Relaxed structures: P63/mmc Pt2B(0001) on F-43m ZnSe(111)A

7 cells of Pt2B(0001) on 4 of ZnSe(111)A, with [1-540] along [10-1]; the film is strained by +3.2% and +3.2% in the plane and −2.7% along its normal. The learned potential PET-MAD placed the film on the substrate, for up to three pairs of terminations. DFT then relaxed up to 6 Å on each side of the interface, with the rest of the substrate held and the rest of the film rigid, and the same atoms of each slab alone.

The interface (21 B, 42 Pt, 28 Se and 28 Zn atoms), relaxed in r2SCAN+rVV10:
119
Lattice="7.9828 0 0 -3.9914 6.9133 0 0 0 50.4" pbc="T T F"
Zn 5.972 1.14 7.3
Se -1.987 5.759 7.966
Se -0.062 2.266 8.064
Se 4.044 2.282 8.093
Se 2.007 5.814 8.098
Zn 1.977 3.442 8.831
Zn -1.993 3.614 9.014
Zn -3.844 6.835 9.016
Zn -0.131 6.833 9.019
Se 1.993 3.455 11.309
Se -1.996 3.461 11.439
Se -3.987 6.91 11.441
Se -0.004 6.912 11.445
Zn 1.996 1.152 12.213
Zn 5.987 1.152 12.213
Zn 0 4.609 12.213
Zn 3.991 4.609 12.213
Se 1.996 1.152 14.658
Se 5.987 1.152 14.658
Se 0 4.609 14.658
Se 3.991 4.609 14.658
Zn 0 2.304 15.472
Zn 3.991 2.304 15.472
Zn -1.996 5.761 15.472
Zn 1.996 5.761 15.472
Se 0 2.304 17.917
Se 3.991 2.304 17.917
Se -1.996 5.761 17.917
Se 1.996 5.761 17.917
Zn 0 0 18.732
Zn 3.991 0 18.732
Zn -1.996 3.457 18.732
Zn 1.996 3.457 18.732
Se 0 0 21.176
Se 3.991 0 21.176
Se -1.996 3.457 21.176
Se 1.996 3.457 21.176
Zn 1.996 1.152 21.99
Zn 5.987 1.152 21.99
Zn 0 4.609 21.99
Zn 3.991 4.609 21.99
Se 5.996 1.072 24.435
Se 2.04 1.198 24.443
Se 4.028 4.624 24.412
Se -0.022 4.552 24.465
Zn 4.08 2.335 25.212
Zn -1.98 5.797 25.225
Zn -0.016 2.223 25.292
Zn 1.996 5.657 25.252
Se -0.11 2.207 27.744
Se 4.104 2.606 27.692
Se 2.187 5.902 27.691
Se -2.124 6.238 27.652
Zn 4.093 0.153 28.062
Zn 1.821 3.559 28.275
Zn -1.687 3.958 28.267
Pt 4.759 3.129 30.214
Pt 2.589 5.338 30.201
Pt -2.498 6.101 30.224
Pt -0.718 1.278 30.274
Pt -0.27 4.223 30.448
Pt 4.265 0.257 30.54
Pt 2.064 2.284 30.484
B 0.909 0.867 31.627
B -1.44 2.89 31.601
B 4.295 4.856 31.565
B 2.061 6.91 31.687
B 1.483 3.85 31.754
B -0.773 5.791 31.829
B 3.7 1.81 31.926
Pt 4.865 3.254 32.903
Pt 2.597 5.202 32.895
Pt -2.528 6.185 32.914
Pt 7.163 1.343 32.958
Pt -0.18 4.152 33.141
Pt 4.381 0.175 33.18
Pt 2.003 2.147 33.155
Pt 0.991 0.817 35.355
Pt 3.842 1.805 35.355
Pt -1.29 2.792 35.355
Pt 1.561 3.78 35.355
Pt 4.412 4.768 35.355
Pt -0.72 5.755 35.355
Pt 2.131 6.743 35.355
B 4.412 0.157 36.702
B 7.263 1.145 36.702
B 2.131 2.132 36.702
B 4.982 3.12 36.702
B -0.149 4.108 36.702
B 2.702 5.095 36.702
B -2.43 6.083 36.702
Pt 0.991 0.816 38.048
Pt 3.842 1.803 38.048
Pt -1.29 2.791 38.048
Pt 1.561 3.779 38.048
Pt 4.412 4.766 38.048
Pt -0.72 5.754 38.048
Pt 2.131 6.742 38.048
Pt 4.412 0.16 40.347
Pt 7.263 1.147 40.347
Pt 2.131 2.135 40.347
Pt 4.982 3.122 40.347
Pt -0.15 4.11 40.347
Pt 2.701 5.098 40.347
Pt -2.431 6.085 40.347
B 0.993 0.811 41.773
B 3.844 1.799 41.773
B -1.288 2.787 41.773
B 1.563 3.774 41.773
B 4.414 4.762 41.773
B -0.718 5.75 41.773
B 2.133 6.737 41.773
Pt 4.409 0.147 43.04
Pt 7.26 1.135 43.04
Pt 2.128 2.122 43.04
Pt 4.98 3.11 43.04
Pt -0.152 4.098 43.04
Pt 2.699 5.085 43.04
Pt -2.433 6.073 43.04

The strained slab of P63/mmc Pt2B(0001) alone (21 B and 42 Pt atoms), relaxed in r2SCAN+rVV10:
63
Lattice="7.9828 0 0 -3.9914 6.9133 0 0 0 25.92" pbc="T T F"
Pt 4.353 0.204 6.59
Pt 7.202 1.192 6.592
Pt 2.078 2.178 6.591
Pt 4.928 3.169 6.591
Pt -0.207 4.155 6.591
Pt 2.64 5.139 6.591
Pt -2.493 6.132 6.591
B 0.945 0.87 7.888
B 3.798 1.857 7.888
B -1.335 2.844 7.891
B 1.514 3.83 7.89
B 4.365 4.819 7.888
B -0.767 5.807 7.886
B 2.085 6.794 7.887
Pt 4.351 0.222 9.311
Pt 7.205 1.208 9.312
Pt 2.066 2.198 9.313
Pt 4.917 3.182 9.312
Pt -0.212 4.172 9.312
Pt 2.641 5.162 9.312
Pt -2.489 6.145 9.312
Pt 0.929 0.9 11.614
Pt 3.78 1.888 11.614
Pt -1.352 2.875 11.614
Pt 1.499 3.863 11.614
Pt 4.35 4.851 11.614
Pt -0.782 5.838 11.614
Pt 2.069 6.826 11.614
B 4.351 0.24 12.961
B 7.202 1.228 12.961
B 2.07 2.216 12.961
B 4.921 3.203 12.961
B -0.211 4.191 12.961
B 2.64 5.178 12.961
B -2.492 6.166 12.961
Pt 0.929 0.899 14.306
Pt 3.78 1.886 14.306
Pt -1.352 2.874 14.306
Pt 1.499 3.862 14.306
Pt 4.35 4.849 14.306
Pt -0.782 5.837 14.306
Pt 2.069 6.824 14.306
Pt 4.35 0.243 16.605
Pt 7.201 1.23 16.605
Pt 2.07 2.218 16.605
Pt 4.921 3.205 16.605
Pt -0.211 4.193 16.605
Pt 2.64 5.181 16.605
Pt -2.492 6.168 16.605
B 0.931 0.894 18.031
B 3.782 1.882 18.031
B -1.35 2.87 18.031
B 1.501 3.857 18.031
B 4.352 4.845 18.031
B -0.779 5.832 18.031
B 2.072 6.82 18.031
Pt 4.348 0.23 19.298
Pt 7.199 1.218 19.298
Pt 2.067 2.205 19.298
Pt 4.918 3.193 19.298
Pt -0.214 4.181 19.298
Pt 2.637 5.168 19.298
Pt -2.495 6.156 19.298

The interface (21 B, 42 Pt, 28 Se and 28 Zn atoms), relaxed in r2SCAN+rVV10:
119
Lattice="7.9828 0 0 -3.9914 6.9133 0 0 0 50.4" pbc="T T F"
Se 3.997 2.266 7.142
Se -1.95 5.787 7.148
Se 1.966 5.786 7.143
Zn 4 0.006 8.121
Zn 2.423 3.704 8.17
Zn 5.571 3.703 8.171
Zn 3.998 6.431 8.17
Se 0.004 0.018 10.544
Se 1.983 3.449 10.543
Se -1.98 3.45 10.547
Se 3.994 0.002 10.571
Zn 2.017 1.144 11.367
Zn 5.972 1.144 11.366
Zn 0.002 4.631 11.367
Zn 3.991 4.611 11.376
Se 1.996 1.152 13.813
Se 5.987 1.152 13.813
Se 0 4.609 13.813
Se 3.991 4.609 13.813
Zn 0 2.304 14.628
Zn 3.991 2.304 14.628
Zn -1.996 5.761 14.628
Zn 1.996 5.761 14.628
Se 0 2.304 17.072
Se 3.991 2.304 17.072
Se -1.996 5.761 17.072
Se 1.996 5.761 17.072
Zn 0 0 17.887
Zn 3.991 0 17.887
Zn -1.996 3.457 17.887
Zn 1.996 3.457 17.887
Se 0 0 20.331
Se 3.991 0 20.331
Se -1.996 3.457 20.331
Se 1.996 3.457 20.331
Zn 1.996 1.152 21.146
Zn 5.987 1.152 21.146
Zn 0 4.609 21.146
Zn 3.991 4.609 21.146
Se 1.996 1.152 23.59
Se 5.987 1.152 23.59
Se 0 4.609 23.59
Se 3.991 4.609 23.59
Zn -0.013 2.294 24.406
Zn 4.012 2.294 24.388
Zn -1.99 5.754 24.436
Zn 1.997 5.776 24.417
Se -0.026 2.18 26.847
Se 4.16 2.197 26.813
Se -1.925 5.691 26.916
Se 2.035 5.744 26.869
Zn 2.068 3.34 27.168
Zn -3.899 6.776 27.918
Zn 0.034 6.846 27.95
Zn -1.918 3.436 27.982
Se 2.167 3.166 29.637
Pt 2.945 0.996 30.21
Pt -0.127 3.38 30.183
Pt 3.547 4.987 30.231
Pt -1.834 5.366 30.226
Pt 5.333 2.489 30.347
Pt 0.075 0.666 30.379
Pt 1.047 6.235 30.363
B 4.967 4.123 31.643
B -0.127 5.007 31.639
B 1.618 0.134 31.707
B 4.529 0.949 31.711
B -0.95 2.098 31.706
B 2.798 6.283 31.732
Pt -0.022 0.67 33.083
Pt 2.868 1.203 33.125
Pt 5.336 2.484 33.059
Pt 0.142 3.436 33.123
Pt 3.459 4.658 33.117
Pt -1.828 5.418 33.064
Pt 1.111 6.163 33.074
B 2.146 3.106 33.304
Pt 1.607 0.096 35.442
Pt 4.458 1.084 35.442
Pt -0.674 2.072 35.442
Pt 2.177 3.059 35.442
Pt 5.028 4.047 35.442
Pt -0.104 5.035 35.442
Pt 2.747 6.022 35.442
B -0.104 0.424 36.789
B 2.747 1.412 36.789
B 5.598 2.4 36.789
B 0.467 3.387 36.789
B 3.318 4.375 36.789
B -1.814 5.362 36.789
B 1.037 6.35 36.789
Pt 1.607 0.095 38.134
Pt 4.458 1.083 38.134
Pt -0.674 2.07 38.134
Pt 2.177 3.058 38.134
Pt 5.028 4.046 38.134
Pt -0.104 5.033 38.134
Pt 2.747 6.021 38.134
Pt -0.104 0.426 40.433
Pt 2.747 1.414 40.433
Pt 5.598 2.402 40.433
Pt 0.466 3.389 40.433
Pt 3.317 4.377 40.433
Pt -1.814 5.365 40.433
Pt 1.037 6.352 40.433
B 1.609 0.091 41.859
B 4.46 1.078 41.859
B -0.672 2.066 41.859
B 2.179 3.054 41.859
B 5.03 4.041 41.859
B -0.102 5.029 41.859
B 2.749 6.016 41.859
Pt -0.106 0.414 43.126
Pt 2.745 1.402 43.126
Pt 5.596 2.389 43.126
Pt 0.464 3.377 43.126
Pt 3.315 4.365 43.126
Pt -1.817 5.352 43.126
Pt 1.034 6.34 43.126
